Relaxed surfaces of Zr8C5 (R-3m)

Miller indices refer to the conventional cell with roughly a = 6.7 Å, c = 16.3 Å. A slab's termination, or an adsorbate's site, needn't be the most stable one. Unless it was free, the lattice is the bulk crystal's, which may come from another functional.

A (01-12) slab (10 C and 16 Zr atoms), relaxed in r2SCAN with the first 13 atoms held:
26
Lattice="6.6614 0 0 0 6.6654 0 0 0 22.189" pbc="T T F"
Zr 3.512 0 6.301
C 5.002 1.651 6.289
C 5.002 5.014 6.289
Zr 6.544 3.333 6.396
Zr 6.592 0 6.457
Zr 3.422 3.333 6.452
Zr 5.04 1.709 8.61
Zr 5.04 4.957 8.61
C 0.004 0 8.669
Zr 1.629 1.709 8.727
C 0.004 3.333 8.669
C 3.335 3.333 8.669
Zr 1.629 4.957 8.727
Zr 0.099 0 11.002
Zr 3.267 0 11.033
C 1.682 1.67 11.035
Zr 0.116 3.333 10.966
Zr 3.27 3.333 11
C 1.682 4.996 11.035
Zr 1.726 1.613 13.27
Zr 4.942 1.598 13.344
Zr 1.726 5.053 13.27
Zr 4.942 5.068 13.344
C 3.337 0 13.377
C 6.625 0 13.363
C 3.398 3.333 13.36

A (01-12) slab (10 C and 16 Zr atoms), relaxed in r2SCAN with the first 13 atoms held:
26
Lattice="6.6614 0 0 0 6.6654 0 0 0 22.189" pbc="T T F"
C 3.31 0 6.273
C 6.601 0 6.313
Zr 4.919 1.598 6.32
C 3.375 3.333 6.316
Zr 4.919 5.067 6.32
Zr 1.701 1.616 6.407
Zr 1.701 5.05 6.407
Zr 3.248 0 8.602
Zr 0.089 0 8.663
C 1.671 1.666 8.664
Zr 0.095 3.333 8.727
Zr 3.254 3.333 8.666
C 1.671 4.999 8.664
C 6.648 0 11.01
Zr 1.608 1.716 10.974
Zr 5.023 1.711 11.001
C 3.333 3.333 11.011
C 6.654 3.333 11.003
Zr 1.608 4.949 10.974
Zr 5.023 4.955 11.001
Zr 6.561 0 13.202
Zr 3.41 3.333 13.207
Zr 3.487 0 13.34
C 4.976 1.649 13.346
Zr 6.518 3.333 13.257
C 4.976 5.016 13.346

A (01-12) slab with CO added as an adsorbate (11 C, 1 O and 16 Zr atoms), relaxed in r2SCAN with the first 13 atoms held:
28
Lattice="6.6614 0 0 0 6.6654 0 0 0 22.189" pbc="T T F"
C 3.31 0 6.273
C 6.601 0 6.313
Zr 4.919 1.598 6.32
C 3.375 3.333 6.316
Zr 4.919 5.067 6.32
Zr 1.701 1.616 6.407
Zr 1.701 5.05 6.407
Zr 3.248 0 8.602
Zr 0.089 0 8.663
C 1.671 1.666 8.664
Zr 0.095 3.333 8.727
Zr 3.254 3.333 8.666
C 1.671 4.999 8.664
Zr 1.615 1.691 11.01
Zr 5.035 1.723 10.98
C 3.332 3.338 11.02
C 6.659 3.334 11.022
Zr 1.611 4.959 10.964
C 6.629 6.664 11.017
Zr 5.034 4.964 11.052
Zr 3.38 3.317 13.212
Zr 6.611 0.064 13.275
C 4.979 1.68 13.292
Zr 6.554 3.298 13.269
Zr 3.385 0.089 13.422
C 4.959 5.054 13.355
C 1.658 1.753 13.533
O 1.653 0.632 14.491

A (01-12) slab with CO added as an adsorbate (11 C, 1 O and 16 Zr atoms), relaxed in r2SCAN with the first 13 atoms held:
28
Lattice="6.6614 0 0 0 6.6654 0 0 0 22.189" pbc="T T F"
Zr 3.512 0 6.301
C 5.002 1.651 6.289
C 5.002 5.014 6.289
Zr 6.544 3.333 6.396
Zr 6.592 0 6.457
Zr 3.422 3.333 6.452
Zr 5.04 1.709 8.61
Zr 5.04 4.957 8.61
C 0.004 0 8.669
Zr 1.629 1.709 8.727
C 0.004 3.333 8.669
C 3.335 3.333 8.669
Zr 1.629 4.957 8.727
Zr 0.082 0 10.977
C 1.685 1.66 11.046
Zr 0.082 3.333 11.022
Zr 3.274 3.333 10.979
C 1.685 5.006 11.046
Zr 3.278 0 11.07
C 3.341 0 13.303
C 6.588 0 13.327
Zr 1.707 1.64 13.26
C 3.291 3.333 13.307
C 6.622 3.333 13.263
Zr 1.707 5.026 13.26
Zr 4.99 1.679 13.457
Zr 4.99 4.986 13.457
O 6.001 3.333 14.538
